Relaxed structures: PbFI on PtSe2

In the stack, the two sheets are strained by up to about 3% to share a cell.

The stack (F20I20Pb20Pt15Se30), relaxed in r2SCAN+rVV10:
105
Lattice="13.2489 0 0 -0.2568 13.2464 0 0 0 26.4135" pbc="T T F"
Se 7.66 0.276 6.99
Se 4.11 1.162 6.989
Se 0.559 2.05 6.989
Se 10.259 2.935 6.989
Se 6.709 3.819 6.986
Se 3.157 4.702 6.985
Se 12.854 5.586 6.986
Se 9.304 6.469 6.988
Se 5.754 7.352 6.992
Se 2.205 8.235 6.996
Se 11.905 9.117 6.998
Se 8.354 10.001 6.999
Se 4.805 10.881 7
Se 1.256 11.76 6.996
Se 10.954 12.641 6.992
Pt 0 0 8.325
Pt 9.701 0.881 8.319
Pt 6.151 1.766 8.317
Pt 2.601 2.651 8.319
Pt 12.299 3.535 8.321
Pt 8.747 4.418 8.321
Pt 5.196 5.299 8.322
Pt 1.645 6.179 8.321
Pt 11.343 7.064 8.324
Pt 7.794 7.947 8.328
Pt 4.246 8.83 8.333
Pt 0.695 9.713 8.336
Pt 10.394 10.596 8.337
Pt 6.844 11.48 8.336
Pt 3.292 12.364 8.332
Se 11.74 1.49 9.644
Se 8.195 2.367 9.642
Se 4.647 3.245 9.649
Se 2.038 0.609 9.654
Se 1.093 4.128 9.657
Se 10.785 5.011 9.662
Se 7.23 5.894 9.658
Se 3.678 6.774 9.656
Se 0.131 7.655 9.658
Se 9.834 8.54 9.662
Se 6.286 9.426 9.669
Se 2.737 10.311 9.673
Se 12.435 11.196 9.672
Se 8.882 12.082 9.67
Se 5.331 12.97 9.665
I 11.554 0.819 13.321
I 7.543 2.153 13.321
I 3.542 3.484 13.305
I 12.803 4.809 13.291
I 8.815 6.132 13.291
I 4.818 7.46 13.298
I 0.813 8.789 13.299
I 10.057 10.111 13.293
I 6.058 11.425 13.293
I 2.057 12.74 13.306
Pb 4.937 0.829 14.905
Pb 0.936 2.158 14.906
Pb 10.184 3.484 14.906
Pb 6.183 4.808 14.905
Pb 2.181 6.131 14.904
Pb 11.428 7.457 14.902
Pb 7.427 8.783 14.901
Pb 3.427 10.107 14.901
Pb 12.677 11.428 14.903
Pb 8.679 12.749 14.904
F 6.932 0.17 16.349
F 2.932 1.496 16.348
F 12.182 2.822 16.347
F 8.182 4.147 16.346
F 4.182 5.47 16.346
F 0.182 6.794 16.347
F 9.432 8.118 16.348
F 5.432 9.443 16.349
F 0.311 0.172 16.356
F 9.558 1.497 16.355
F 5.557 2.822 16.355
F 1.556 4.146 16.354
F 10.806 5.469 16.353
F 6.807 6.793 16.354
F 2.806 8.118 16.355
F 12.054 9.444 16.355
F 1.43 10.768 16.35
F 8.054 10.769 16.355
F 4.054 12.093 16.355
F 10.677 12.092 16.35
Pb 11.558 0.831 17.799
Pb 7.558 2.156 17.799
Pb 3.558 3.481 17.8
Pb 12.806 4.806 17.801
Pb 8.806 6.132 17.801
Pb 4.805 7.456 17.8
Pb 0.805 8.78 17.799
Pb 10.054 10.104 17.799
Pb 6.053 11.429 17.8
Pb 2.052 12.753 17.799
I 4.935 0.833 19.404
I 0.934 2.157 19.404
I 10.183 3.481 19.404
I 6.183 4.806 19.404
I 2.182 6.13 19.404
I 11.431 7.455 19.405
I 7.431 8.78 19.405
I 3.43 10.104 19.405
I 12.679 11.429 19.405
I 8.678 12.754 19.405
